Relaxed structures from a DFT study of O on Si's site at the extrinsic stacking fault on (111) in SiC (F-43m)

They can include metastable forms and reference structures, such as a clean host or a free molecule. Learned potentials proposed many of the starting structures, and made any amorphous part.

A guest at one site (C120OSi119), relaxed in r2SCAN:
240
Lattice="9.2414 -5.3355 0 0 10.671 0 0 0 25.1666" pbc="T T T"
Si 7.701 -2.666 -0.002
Si 6.159 5.335 -0.002
C 4.622 -2.669 1.883
C 7.701 -2.667 1.884
C 0 0 1.883
C 3.081 -0.001 1.882
C 6.161 0 1.88
C 1.54 2.668 1.883
C 4.619 2.666 1.883
C 7.701 2.668 1.883
C 0 5.338 1.883
C 3.08 5.335 1.88
C 6.16 5.335 1.884
C 1.541 8.003 1.882
Si 6.162 -3.558 2.51
Si 1.541 -0.89 2.508
Si 4.621 -0.89 2.508
Si 7.701 -0.888 2.508
Si 0 1.778 2.509
Si 3.08 1.778 2.509
Si 6.16 1.778 2.508
Si 1.54 4.447 2.508
Si 4.62 4.445 2.508
Si 7.701 4.446 2.509
Si 0 7.115 2.509
Si 3.081 7.113 2.508
C 6.162 -3.558 4.396
C 1.541 -0.89 4.395
C 4.621 -0.89 4.394
C 7.702 -0.889 4.395
C 0.001 1.778 4.396
C 3.081 1.778 4.395
C 6.161 1.778 4.395
C 1.541 4.446 4.395
C 4.621 4.445 4.395
C 7.702 4.446 4.396
C 0.001 7.114 4.395
C 3.081 7.113 4.394
Si 7.702 -4.447 5.022
Si 3.081 -1.779 5.021
Si 6.162 -1.779 5.021
Si 1.541 0.888 5.022
Si 4.621 0.888 5.021
Si 7.702 0.889 5.021
Si 0.001 3.557 5.021
Si 3.081 3.556 5.021
Si 6.161 3.556 5.021
Si 1.541 6.224 5.021
Si 4.621 6.224 5.021
Si 0.001 8.892 5.022
C 7.702 -4.447 6.908
C 3.082 -1.779 6.908
C 6.162 -1.779 6.908
C 1.542 0.888 6.908
C 4.622 0.888 6.908
C 7.702 0.888 6.908
C 0.001 3.556 6.908
C 3.082 3.556 6.908
C 6.162 3.556 6.908
C 1.541 6.224 6.908
C 4.621 6.224 6.908
C 0.001 8.891 6.908
Si 4.622 -2.669 7.533
Si 7.702 -2.668 7.533
Si 0.001 -0.001 7.533
Si 3.082 -0.001 7.534
Si 6.162 0 7.534
Si 1.542 2.667 7.534
Si 4.622 2.666 7.534
Si 7.702 2.666 7.534
Si 0.002 5.335 7.534
Si 3.081 5.334 7.534
Si 6.162 5.334 7.533
Si 1.542 8.002 7.534
C 4.623 -2.669 9.419
C 7.703 -2.668 9.419
C 0.001 -0.001 9.419
C 3.083 -0.002 9.421
C 6.162 0 9.42
C 1.543 2.667 9.42
C 4.622 2.666 9.42
C 7.703 2.666 9.42
C 0.002 5.335 9.42
C 3.081 5.334 9.419
C 6.161 5.334 9.419
C 1.543 8.002 9.421
Si 6.163 -3.558 10.049
Si 7.703 -0.888 10.05
Si 0.002 1.778 10.048
Si 4.62 4.444 10.05
Si 7.702 4.444 10.048
Si 1.542 -0.89 10.05
Si 4.624 -0.891 10.051
Si 3.083 1.777 10.052
Si 6.163 1.778 10.053
Si 1.542 4.444 10.053
Si 0.002 7.113 10.052
Si 3.084 7.111 10.051
C 6.164 -3.559 11.939
C 1.541 -0.89 11.942
C 4.627 -0.893 11.943
C 7.703 -0.886 11.94
C 0.001 1.779 11.938
C 3.083 1.776 11.945
C 6.164 1.779 11.947
C 1.541 4.443 11.947
C 4.619 4.443 11.94
C 7.701 4.444 11.938
C 0.004 7.113 11.945
C 3.087 7.11 11.943
Si 9.237 -5.333 12.556
Si 4.627 -2.672 12.57
Si 7.703 -2.664 12.561
Si 3.087 -0.005 12.563
Si 6.165 0.001 12.572
Si 1.541 2.663 12.568
Si 4.623 2.667 12.571
Si 7.706 2.669 12.568
Si 0.001 5.334 12.571
Si 3.082 5.331 12.572
Si 6.158 5.332 12.561
Si 1.548 8 12.563
C 9.229 -5.329 14.442
C 7.703 -2.659 14.438
C 3.089 -0.009 14.445
C 6.154 5.329 14.438
C 1.552 8 14.445
C 4.631 -2.674 14.458
C 6.167 0.006 14.461
C 1.539 2.655 14.459
C 4.623 2.667 14.459
C 7.711 2.675 14.459
C 0.002 5.333 14.459
C 3.079 5.327 14.461
Si 7.683 -4.436 15.073
Si 3.094 -1.786 15.084
Si 6.169 -1.775 15.091
Si 9.238 -1.785 15.088
Si 1.534 0.862 15.057
Si 4.622 0.889 15.086
Si 7.71 0.901 15.091
Si 3.075 3.543 15.091
Si 6.165 3.563 15.088
Si 1.541 6.223 15.086
Si 4.621 6.215 15.091
Si 0.021 8.911 15.057
C 7.489 -4.324 16.903
C 3.113 -1.798 16.98
C 9.232 -1.782 16.984
C 6.163 -1.744 16.987
C 1.496 0.721 16.954
C 4.612 0.894 16.981
C 7.73 0.95 16.986
C 3.042 3.501 16.986
C 6.159 3.566 16.984
C 1.532 6.229 16.981
C 4.592 6.206 16.987
C 0.123 9.015 16.954
O 0.333 -0.192 17.409
Si 4.638 -2.678 17.611
Si 7.693 -2.648 17.623
Si 3.1 -0.039 17.617
Si 6.17 0.035 17.612
Si 1.476 2.589 17.62
Si 4.614 2.663 17.613
Si 7.737 2.762 17.62
Si 0.001 5.343 17.613
Si 3.054 5.31 17.612
Si 6.139 5.332 17.623
Si 1.583 8.006 17.617
C 4.626 -2.671 19.499
C 7.697 -2.66 19.508
C 3.081 -0.008 19.5
C 6.163 0.011 19.499
C 9.239 0.004 19.499
C 1.528 2.652 19.501
C 4.616 2.667 19.499
C 7.708 2.686 19.501
C 3.072 5.328 19.499
C 6.152 5.334 19.508
C 1.547 8.006 19.5
C 9.234 -5.331 19.776
Si 6.162 -3.558 20.134
Si 1.55 -0.895 20.149
Si 4.625 -0.891 20.128
Si 7.7 -0.882 20.132
Si 3.076 1.771 20.127
Si 6.162 1.787 20.125
Si 1.533 4.44 20.125
Si 4.614 4.444 20.132
Si 0.004 7.121 20.127
Si 3.084 7.111 20.128
Si 9.23 -3.541 20.155
Si 7.681 4.448 20.155
C 6.161 -3.557 22.021
C 9.237 -3.543 22.047
C 1.553 -0.897 22.041
C 4.624 -0.891 22.016
C 7.7 -0.884 22.02
C 3.077 1.776 22.015
C 6.16 1.782 22.015
C 1.537 4.445 22.015
C 4.616 4.444 22.02
C 7.686 4.442 22.047
C 0 7.117 22.015
C 3.083 7.112 22.016
Si 6.163 -1.778 22.646
Si 4.62 0.889 22.642
Si 7.7 0.894 22.644
Si 3.076 3.555 22.644
Si 1.54 6.225 22.642
Si 4.621 6.223 22.646
Si 7.699 -4.445 22.657
Si 3.088 -1.783 22.654
Si 9.239 -1.77 22.658
Si 1.538 0.888 22.652
Si 6.152 3.554 22.658
Si 0 8.894 22.652
C 7.699 -4.445 24.542
C 3.085 -1.782 24.54
C 6.162 -1.778 24.534
C 9.24 -1.773 24.542
C 1.54 0.89 24.538
C 4.62 0.889 24.531
C 7.701 0.892 24.532
C 3.078 3.556 24.532
C 6.155 3.555 24.542
C 1.54 6.225 24.531
C 4.621 6.224 24.534
C 0 8.892 24.538
Si 4.623 -2.67 25.163
Si 0 0 25.164
Si 3.081 -0.001 25.161
Si 6.161 0.001 25.159
Si 1.539 2.668 25.163
Si 4.617 2.666 25.163
Si 7.7 2.668 25.163
Si -0.001 5.339 25.163
Si 3.08 5.335 25.159
Si 1.541 8.003 25.161

A guest at one site (C120OSi119), relaxed in r2SCAN:
240
Lattice="9.2414 -5.3355 0 0 10.671 0 0 0 25.1666" pbc="T T T"
C 3.081 -0.25 1.805
C 1.69 2.731 1.836
C 4.472 2.731 1.836
C 7.764 -2.669 1.884
C 0.011 -0.002 1.885
C 6.15 -0.002 1.885
C 9.237 -0.004 1.879
C 7.639 2.667 1.884
C 6.166 5.332 1.879
C 3.081 5.373 1.875
C 1.512 7.985 1.884
C 4.649 7.985 1.884
O 3.081 2.16 2.245
Si 6.196 -3.564 2.512
Si 4.634 -0.909 2.522
Si 7.707 -0.889 2.513
Si 0.099 1.769 2.518
Si 6.063 1.769 2.518
Si 9.207 1.771 2.512
Si 7.696 4.447 2.513
Si 1.561 4.488 2.513
Si 4.6 4.488 2.513
Si 3.081 7.132 2.51
Si 1.528 9.762 2.522
C 6.172 -3.559 4.399
C 4.626 -0.896 4.407
C 7.704 -0.892 4.399
C 0.02 1.777 4.399
C 6.142 1.777 4.399
C 9.231 1.777 4.399
C 7.699 4.444 4.399
C 1.546 4.453 4.396
C 4.615 4.453 4.396
C 3.081 7.12 4.399
C 1.535 9.775 4.407
C 3.081 1.771 4.663
Si 7.71 -4.448 5.024
Si 3.081 -1.776 5.032
Si 6.167 -1.782 5.031
Si 7.693 0.888 5.024
Si 0.009 3.558 5.025
Si 3.081 3.569 5.041
Si 6.153 3.558 5.025
Si 9.236 3.553 5.031
Si 1.54 6.23 5.027
Si 4.622 6.23 5.027
Si 1.533 0.873 5.05
Si 4.628 0.873 5.05
C 7.704 -4.448 6.914
C 3.081 -1.778 6.92
C 6.165 -1.782 6.919
C 1.53 0.879 6.943
C 4.631 0.879 6.943
C 7.699 0.887 6.914
C 0.004 3.556 6.913
C 3.081 3.57 6.936
C 6.158 3.556 6.913
C 9.237 3.554 6.919
C 1.54 6.228 6.915
C 4.622 6.228 6.915
Si 4.622 -2.667 7.545
Si 7.705 -2.67 7.542
Si 1.542 2.666 7.548
Si 4.619 2.666 7.548
Si 7.698 2.665 7.542
Si 0.001 5.335 7.54
Si 6.161 5.335 7.54
Si 1.539 8.004 7.545
Si 3.081 -0.002 7.554
Si 6.167 -0.006 7.555
Si 3.081 5.343 7.551
Si 9.236 5.329 7.555
C 4.622 -2.668 9.432
C 7.703 -2.67 9.43
C 3.081 -0.003 9.439
C 6.166 -0.004 9.439
C 1.54 2.667 9.435
C 4.621 2.667 9.435
C 7.699 2.666 9.43
C 0.001 5.335 9.429
C 3.081 5.34 9.436
C 6.161 5.335 9.429
C 9.237 5.331 9.439
C 1.54 8.003 9.432
Si 6.162 -3.558 10.062
Si 4.622 -0.891 10.066
Si 7.704 -0.892 10.065
Si 0 1.776 10.065
Si 3.081 1.778 10.065
Si 6.161 1.776 10.065
Si 1.541 4.446 10.063
Si 4.621 4.446 10.063
Si 7.698 4.443 10.065
Si -0.001 7.113 10.062
Si 3.081 7.116 10.065
Si 1.539 9.78 10.066
C 6.162 -3.558 11.955
C 4.622 -0.891 11.958
C 7.703 -0.892 11.957
C 0 1.777 11.957
C 3.081 1.777 11.957
C 6.161 1.777 11.957
C 1.54 4.446 11.956
C 4.621 4.446 11.956
C 7.7 4.444 11.957
C 0 7.113 11.955
C 3.081 7.115 11.957
C 1.54 9.78 11.958
Si 4.621 -2.669 12.581
Si 7.702 -2.67 12.581
Si 3.081 -0.001 12.581
Si 6.162 -0.002 12.58
Si 1.54 2.667 12.58
Si 4.621 2.667 12.58
Si 7.701 2.666 12.581
Si 0.001 5.334 12.58
Si 3.081 5.335 12.58
Si 6.161 5.334 12.58
Si 1.54 8.002 12.581
Si -0.001 10.669 12.58
C 4.621 -2.669 14.466
C 7.701 -2.669 14.466
C 3.081 -0.001 14.466
C 6.162 -0.002 14.466
C 1.54 2.666 14.466
C 4.621 2.666 14.466
C 7.702 2.666 14.466
C 0 5.335 14.466
C 3.081 5.334 14.466
C 6.161 5.335 14.466
C 1.54 8.002 14.466
C 0 10.67 14.466
Si 7.702 -4.447 15.098
Si 6.161 -1.78 15.098
Si 1.54 0.888 15.097
Si 4.621 0.888 15.097
Si 7.701 0.888 15.098
Si 0 3.556 15.097
Si 3.081 3.556 15.097
Si 6.161 3.556 15.097
Si 1.54 6.224 15.097
Si 4.621 6.224 15.097
Si 0 8.891 15.098
Si 3.081 8.891 15.098
C 7.702 -4.447 16.99
C 6.161 -1.78 16.99
C 1.54 0.887 16.99
C 4.621 0.887 16.99
C 7.701 0.888 16.99
C 0 3.556 16.989
C 3.081 3.555 16.988
C 6.161 3.556 16.989
C 1.54 6.223 16.989
C 4.621 6.223 16.989
C 0 8.891 16.99
C 3.081 8.89 16.99
Si 7.702 -2.669 17.615
Si 3.081 -0.002 17.614
Si 6.161 -0.001 17.615
Si 1.54 2.666 17.613
Si 4.621 2.666 17.613
Si 7.701 2.667 17.615
Si -0.001 5.335 17.613
Si 3.081 5.334 17.611
Si 6.162 5.335 17.613
Si 1.54 8.002 17.614
Si 4.621 8.002 17.614
Si 0 10.67 17.615
C 7.702 -2.669 19.502
C 3.081 -0.003 19.501
C 6.161 -0.002 19.502
C 9.24 0 19.499
C 1.54 2.666 19.499
C 4.621 2.666 19.499
C 7.701 2.667 19.502
C 3.081 5.333 19.496
C 6.163 5.336 19.499
C 1.54 8.001 19.501
C 4.621 8.001 19.501
C 0 10.67 19.502
Si 6.162 -3.558 20.129
Si 4.622 -0.892 20.129
Si 7.701 -0.89 20.129
Si 0.001 1.777 20.128
Si 3.081 1.776 20.124
Si 6.161 1.777 20.128
Si 1.539 4.446 20.121
Si 4.623 4.446 20.121
Si 7.702 4.445 20.129
Si -0.001 7.113 20.129
Si 3.081 7.11 20.124
Si 1.54 9.779 20.129
C 6.163 -3.557 22.017
C 4.622 -0.893 22.016
C 7.702 -0.89 22.017
C 0.002 1.777 22.016
C 3.081 1.778 22.009
C 6.16 1.777 22.016
C 9.24 1.778 22.017
C 1.537 4.448 22.005
C 4.624 4.448 22.005
C 7.701 4.446 22.017
C 3.081 7.107 22.009
C 1.54 9.778 22.016
Si 7.703 -4.447 22.645
Si 6.163 -1.78 22.647
Si 1.543 0.886 22.64
Si 4.619 0.886 22.64
Si 7.7 0.888 22.645
Si 0.002 3.556 22.638
Si 3.081 3.563 22.618
Si 6.16 3.556 22.638
Si 9.24 3.556 22.647
Si 1.539 6.224 22.639
Si 4.623 6.224 22.639
Si 3.081 8.883 22.637
C 7.705 -4.447 24.534
C 6.167 -1.78 24.538
C 1.546 0.889 24.528
C 4.615 0.889 24.528
C 7.698 0.888 24.534
C 0.007 3.557 24.529
C 3.081 3.574 24.492
C 6.155 3.557 24.529
C 9.236 3.556 24.538
C 1.536 6.224 24.527
C 4.625 6.224 24.527
C 3.081 8.874 24.516
Si 3.081 -0.012 25.147
Si 1.564 2.676 25.119
Si 4.597 2.676 25.119
Si 3.081 5.345 25.15
Si 4.626 -2.67 25.161
Si 7.715 -2.669 25.162
Si 0.006 0.001 25.162
Si 6.156 0.001 25.162
Si 7.688 2.666 25.162
Si 0 5.335 25.158
Si 6.162 5.335 25.158
Si 1.536 8.001 25.161

A guest at one site (C120OSi119), relaxed in r2SCAN:
240
Lattice="9.2414 -5.3355 0 0 10.671 0 0 0 25.1666" pbc="T T T"
Si 6.138 -0.008 -0.001
Si 7.673 2.654 0.004
Si 3.059 5.323 -0.001
Si 6.133 5.322 0.004
Si 4.543 2.626 0.07
C 3.065 -0.246 1.785
C 1.317 2.781 1.785
C 7.665 -2.673 1.874
C 6.151 -0.003 1.887
C 9.217 0.008 1.878
C 7.685 2.666 1.888
C 3.07 5.332 1.887
C 6.149 5.326 1.888
C 9.223 5.328 1.876
C 1.515 7.978 1.874
C 4.613 7.981 1.878
C 4.59 2.653 2.051
Si 9.211 -3.566 2.495
Si 4.622 -0.903 2.505
Si 7.693 -0.895 2.506
Si 6.177 1.76 2.545
Si 9.226 1.773 2.508
Si 7.691 4.443 2.509
Si 1.526 4.458 2.505
Si 4.61 4.473 2.545
Si 3.069 7.114 2.506
Si 6.146 7.107 2.508
Si 1.515 9.764 2.495
O 3.404 1.968 2.782
C 3.219 1.861 4.317
C 6.179 -3.542 4.396
C 1.559 -0.874 4.375
C 4.638 -0.879 4.391
C 7.719 -0.881 4.395
C 0.02 1.791 4.376
C 6.207 1.784 4.417
C 1.556 4.46 4.391
C 4.646 4.487 4.417
C 7.716 4.457 4.394
C 0.019 7.126 4.396
C 3.094 7.129 4.395
Si 1.594 0.923 4.929
Si 7.722 -4.434 5.016
Si 3.096 -1.762 5.014
Si 6.18 -1.767 5.02
Si 4.679 0.894 5.021
Si 7.735 0.895 5.032
Si 0.019 3.566 5.014
Si 3.111 3.609 5.021
Si 6.182 3.572 5.029
Si 1.558 6.239 5.02
Si 4.64 6.255 5.032
Si 0.019 8.909 5.016
C 7.723 -4.431 6.902
C 3.097 -1.764 6.903
C 6.178 -1.765 6.909
C 1.588 0.919 6.85
C 4.643 0.904 6.905
C 7.725 0.9 6.916
C 0.018 3.568 6.903
C 3.102 3.573 6.905
C 6.181 3.571 6.913
C 1.558 6.237 6.909
C 4.64 6.244 6.916
C 0.021 8.908 6.902
Si 4.637 -2.651 7.538
Si 7.719 -2.655 7.533
Si 0.033 0.021 7.507
Si 3.102 0.016 7.521
Si 6.183 0.012 7.537
Si 1.562 2.683 7.521
Si 4.64 2.682 7.534
Si 7.723 2.682 7.536
Si 0.021 5.345 7.538
Si 3.099 5.352 7.537
Si 6.181 5.351 7.536
Si 1.558 8.016 7.533
C 4.633 -2.655 9.423
C 7.714 -2.657 9.42
C 0.023 0.016 9.403
C 3.093 0.012 9.412
C 6.174 0.011 9.423
C 1.555 2.676 9.412
C 4.635 2.678 9.42
C 7.717 2.679 9.421
C 0.015 5.344 9.423
C 3.095 5.345 9.423
C 6.176 5.347 9.421
C 1.554 8.013 9.42
Si 1.554 -0.878 10.048
Si 0.015 1.789 10.048
Si 3.093 1.788 10.05
Si 7.719 4.459 10.046
Si 6.173 -3.546 10.054
Si 4.632 -0.877 10.052
Si 7.714 -0.88 10.054
Si 6.174 1.79 10.054
Si 1.554 4.454 10.052
Si 4.635 4.456 10.054
Si 0.014 7.123 10.054
Si 3.092 7.124 10.054
C 6.167 -3.55 11.946
C 1.547 -0.882 11.943
C 4.626 -0.882 11.946
C 7.707 -0.883 11.947
C 0.007 1.785 11.943
C 3.087 1.785 11.944
C 6.168 1.786 11.946
C 1.547 4.451 11.946
C 4.628 4.453 11.946
C 7.711 4.454 11.941
C 0.007 7.12 11.946
C 3.087 7.12 11.947
Si 4.626 -2.661 12.572
Si 7.707 -2.662 12.572
Si 0.007 0.006 12.571
Si 3.085 0.006 12.571
Si 6.166 0.006 12.572
Si 1.546 2.673 12.571
Si 4.626 2.674 12.572
Si 7.708 2.675 12.57
Si 0.006 5.341 12.572
Si 3.086 5.341 12.572
Si 6.168 5.342 12.57
Si 1.546 8.01 12.572
C 4.62 -2.665 14.459
C 7.701 -2.666 14.459
C -0.001 0.002 14.458
C 3.079 0.002 14.458
C 6.16 0.003 14.459
C 1.539 2.669 14.458
C 4.62 2.67 14.458
C 7.7 2.671 14.458
C 0 5.338 14.459
C 3.08 5.337 14.459
C 6.161 5.337 14.458
C 1.539 8.006 14.459
Si 7.699 -4.445 15.092
Si 3.079 -1.777 15.092
Si 6.159 -1.777 15.092
Si 9.24 -1.777 15.092
Si 1.538 0.89 15.093
Si 4.618 0.891 15.092
Si 7.699 0.891 15.092
Si 3.079 3.558 15.092
Si 6.159 3.559 15.092
Si 9.239 3.559 15.092
Si 1.539 6.226 15.092
Si 4.619 6.226 15.092
C 6.153 -1.78 16.985
C 9.233 -1.781 16.985
C 1.53 0.886 16.986
C 4.612 0.888 16.985
C 7.693 0.888 16.986
C 3.072 3.554 16.985
C 6.153 3.555 16.986
C 9.232 3.554 16.986
C 1.533 6.222 16.985
C 4.613 6.222 16.986
C 7.692 6.222 16.986
C 3.072 8.89 16.985
Si 7.691 -2.67 17.611
Si 3.07 -0.003 17.612
Si 6.151 -0.001 17.611
Si 9.233 -0.003 17.612
Si 1.531 2.664 17.612
Si 4.611 2.665 17.613
Si 7.691 2.665 17.614
Si 3.072 5.331 17.611
Si 6.151 5.332 17.614
Si 9.23 5.331 17.614
Si 1.531 8 17.611
Si 4.612 8.001 17.612
C 7.685 -2.673 19.498
C 3.064 -0.006 19.499
C 6.144 -0.004 19.498
C 9.227 -0.007 19.499
C 1.524 2.66 19.499
C 4.605 2.661 19.501
C 7.685 2.661 19.503
C 3.067 5.327 19.498
C 6.145 5.329 19.503
C 9.221 5.327 19.502
C 1.525 7.996 19.498
C 4.606 7.998 19.499
Si 9.223 -3.565 20.126
Si 4.604 -0.894 20.128
Si 7.683 -0.894 20.124
Si 3.064 1.772 20.129
Si 6.143 1.773 20.132
Si 9.226 1.771 20.129
Si 1.526 4.438 20.128
Si 4.605 4.438 20.132
Si 7.68 4.436 20.137
Si 3.065 7.104 20.124
Si 6.144 7.108 20.129
Si 1.522 9.774 20.126
C 9.216 -3.568 22.011
C 4.598 -0.895 22.016
C 7.675 -0.895 22.008
C 3.059 1.769 22.017
C 6.137 1.769 22.024
C 9.221 1.767 22.017
C 1.521 4.433 22.016
C 4.598 4.434 22.024
C 7.669 4.43 22.033
C 3.06 7.098 22.008
C 6.139 7.106 22.017
C 1.516 9.77 22.011
Si 6.137 -1.785 22.642
Si 9.213 -1.786 22.631
Si 1.515 0.877 22.637
Si 7.679 0.88 22.645
Si 9.217 3.545 22.647
Si 1.521 6.211 22.642
Si 4.599 6.214 22.645
Si 7.676 6.214 22.647
Si 3.057 8.875 22.631
Si 4.597 0.883 22.652
Si 3.06 3.543 22.652
Si 6.124 3.538 22.672
C 6.133 -1.785 24.53
C 9.201 -1.784 24.507
C 1.513 0.876 24.521
C 4.59 0.876 24.546
C 7.676 0.881 24.533
C 3.052 3.541 24.546
C 9.213 3.544 24.534
C 1.519 6.208 24.53
C 4.598 6.211 24.533
C 7.673 6.211 24.534
C 3.054 8.864 24.507
C 6.106 3.528 24.587
Si 3.05 -0.023 25.134
Si 1.503 2.657 25.134
Si 7.672 -2.676 25.154
Si 9.217 -0.011 25.156
Si 9.218 5.325 25.156
Si 1.516 7.986 25.154
Si 4.596 7.991 25.156

A guest at one site (C120OSi119), relaxed in r2SCAN:
240
Lattice="9.2414 -5.3355 0 0 10.671 0 0 0 25.1666" pbc="T T T"
Si 4.621 -2.639 0.006
Si 0.003 0.022 0.001
Si 6.159 0.022 0.001
Si 1.541 8.032 0.006
Si 3.081 0.086 0.072
C 1.333 2.802 1.787
C 4.828 2.802 1.787
C 4.617 -2.655 1.89
C 7.684 -2.653 1.88
C 0 0.008 1.889
C 6.161 0.008 1.889
C 9.23 0.032 1.876
C 7.719 2.683 1.88
C 3.081 5.353 1.878
C 6.173 5.367 1.876
C 1.545 8.015 1.89
C 3.081 0.032 2.053
Si 9.227 -3.553 2.507
Si 6.16 -3.543 2.51
Si 4.648 -0.896 2.546
Si 7.705 -0.881 2.508
Si 6.176 1.783 2.507
Si 1.535 4.474 2.497
Si 4.626 4.474 2.497
Si 7.698 4.454 2.508
Si 0.001 7.128 2.51
Si 3.081 7.122 2.511
Si 1.514 9.775 2.546
O 3.081 1.401 2.784
C 3.081 1.615 4.319
C 9.24 -3.58 4.393
C 4.641 -0.934 4.419
C 7.705 -0.911 4.397
C 6.163 1.756 4.393
C 9.24 1.753 4.398
C 1.542 4.42 4.377
C 4.619 4.42 4.377
C 7.697 4.425 4.397
C 3.081 7.094 4.396
C 6.163 7.089 4.398
C 1.52 9.737 4.419
Si 3.081 3.491 4.931
Si 6.176 -1.813 5.034
Si 1.513 0.834 5.023
Si 4.649 0.834 5.023
Si 7.703 0.865 5.022
Si 0.004 3.533 5.016
Si 6.157 3.533 5.016
Si 9.227 3.522 5.034
Si 1.543 6.198 5.018
Si 4.618 6.198 5.018
Si 7.7 6.2 5.022
Si 3.081 8.864 5.031
C 6.166 -1.807 6.918
C 1.54 0.861 6.907
C 4.622 0.861 6.907
C 7.7 0.865 6.911
C 0.002 3.533 6.905
C 3.081 3.498 6.852
C 6.159 3.533 6.905
C 9.237 3.528 6.918
C 1.541 6.196 6.904
C 4.621 6.196 6.904
C 7.703 6.201 6.911
C 3.081 8.866 6.915
Si 7.706 -2.693 7.54
Si 3.081 -0.026 7.536
Si 6.164 -0.027 7.539
Si 1.541 2.639 7.523
Si 4.62 2.639 7.523
Si 7.697 2.643 7.54
Si 0 5.311 7.535
Si 3.081 5.294 7.509
Si 6.161 5.311 7.535
Si 9.239 5.308 7.539
Si 1.539 7.975 7.538
Si 4.622 7.975 7.538
C 7.704 -2.687 9.425
C 3.081 -0.02 9.422
C 6.161 -0.02 9.425
C 1.543 2.648 9.414
C 4.619 2.648 9.414
C 7.699 2.648 9.425
C 0 5.316 9.422
C 3.081 5.306 9.405
C 6.161 5.316 9.422
C 1.54 7.981 9.423
C 4.621 7.981 9.423
C 0.001 10.651 9.425
Si 1.541 4.426 10.05
Si 4.621 4.426 10.05
Si 3.081 7.089 10.048
Si 4.62 -0.909 10.055
Si 7.702 -0.907 10.056
Si 0.003 1.761 10.054
Si 3.081 1.761 10.052
Si 6.159 1.761 10.054
Si 9.24 1.76 10.056
Si 7.701 4.428 10.056
Si 6.162 7.095 10.056
Si 1.541 9.762 10.055
C 4.62 -0.901 11.948
C 7.701 -0.9 11.949
C 0.002 1.768 11.948
C 3.081 1.767 11.946
C 6.159 1.768 11.948
C 1.541 4.435 11.945
C 4.62 4.435 11.945
C 7.701 4.435 11.949
C 0 7.103 11.948
C 3.081 7.099 11.943
C 6.162 7.103 11.948
C 1.541 9.77 11.948
Si 7.702 -2.678 12.574
Si 3.081 -0.01 12.573
Si 6.161 -0.01 12.574
Si 1.541 2.658 12.573
Si 4.62 2.658 12.573
Si 7.701 2.658 12.574
Si 0.001 5.325 12.573
Si 3.081 5.324 12.572
Si 6.161 5.325 12.573
Si 1.541 7.992 12.572
Si 4.62 7.992 12.572
Si 0.001 10.661 12.574
C 7.702 -2.671 14.461
C 3.081 -0.003 14.46
C 6.161 -0.003 14.461
C 1.541 2.665 14.46
C 4.62 2.665 14.46
C 7.701 2.665 14.461
C 0.001 5.333 14.461
C 3.081 5.333 14.46
C 6.161 5.332 14.461
C 1.541 8 14.46
C 4.62 8 14.46
C 0.001 10.668 14.461
Si 6.161 -1.781 15.094
Si 1.541 0.888 15.094
Si 4.62 0.888 15.094
Si 7.701 0.887 15.094
Si 0 3.555 15.094
Si 3.081 3.556 15.095
Si 6.161 3.555 15.094
Si 1.541 6.223 15.094
Si 4.621 6.223 15.094
Si 7.702 6.223 15.094
Si 0.001 8.891 15.094
Si 3.081 8.891 15.094
C 7.702 -4.441 16.987
C 3.081 -1.773 16.988
C 6.161 -1.773 16.987
C 1.541 0.896 16.987
C 4.62 0.896 16.987
C 7.701 0.895 16.987
C 0 3.563 16.987
C 3.081 3.565 16.988
C 6.161 3.563 16.987
C 1.54 6.232 16.988
C 4.621 6.232 16.988
C 0.001 8.898 16.987
Si 4.621 -2.66 17.616
Si 7.702 -2.661 17.614
Si 0.002 0.007 17.613
Si 3.081 0.007 17.615
Si 6.16 0.007 17.613
Si 1.541 2.675 17.614
Si 4.621 2.675 17.614
Si 7.701 2.674 17.614
Si 0 5.343 17.613
Si 3.081 5.345 17.616
Si 6.162 5.343 17.613
Si 1.541 8.011 17.616
C 4.621 -2.653 19.505
C 7.702 -2.654 19.501
C 0.003 0.014 19.5
C 3.081 0.014 19.503
C 6.158 0.014 19.5
C 9.24 0.015 19.5
C 1.541 2.683 19.501
C 4.62 2.683 19.501
C 7.7 2.681 19.501
C 3.081 5.355 19.504
C 6.162 5.35 19.5
C 1.54 8.018 19.505
Si 6.162 -3.542 20.131
Si 1.542 -0.873 20.134
Si 4.619 -0.873 20.134
Si 7.699 -0.873 20.126
Si 0.003 1.793 20.13
Si 3.081 1.794 20.131
Si 6.159 1.793 20.13
Si 1.54 4.464 20.128
Si 4.621 4.464 20.128
Si 7.704 4.462 20.126
Si -0.001 7.129 20.131
Si 3.081 7.135 20.139
C 6.163 -3.536 22.019
C 1.542 -0.866 22.026
C 4.619 -0.866 22.026
C 7.696 -0.866 22.01
C 0.004 1.799 22.018
C 3.081 1.8 22.019
C 6.157 1.799 22.018
C 9.24 1.799 22.019
C 1.54 4.471 22.013
C 4.621 4.471 22.013
C 7.707 4.469 22.01
C 3.081 7.147 22.035
Si 7.706 -4.425 22.644
Si 6.16 -1.757 22.647
Si 9.236 -1.752 22.633
Si 7.697 0.911 22.644
Si 3.081 3.582 22.639
Si 6.167 3.584 22.633
Si 1.54 6.249 22.649
Si 4.622 6.249 22.649
Si 0.001 8.914 22.647
Si 3.081 -1.74 22.674
Si 1.545 0.911 22.654
Si 4.617 0.911 22.654
C 7.708 -4.421 24.532
C 6.158 -1.754 24.535
C 9.228 -1.743 24.509
C 1.542 0.92 24.548
C 4.619 0.92 24.548
C 7.695 0.914 24.532
C 3.081 3.584 24.522
C 6.175 3.592 24.509
C 1.541 6.254 24.536
C 4.621 6.254 24.536
C 0.003 8.917 24.535
C 3.081 -1.719 24.589
Si 1.534 2.703 25.136
Si 4.628 2.703 25.136
Si 7.701 -2.643 25.158
Si 9.237 0.027 25.156
Si 7.702 2.693 25.158
Si 3.081 5.359 25.158
Si 6.166 5.362 25.156
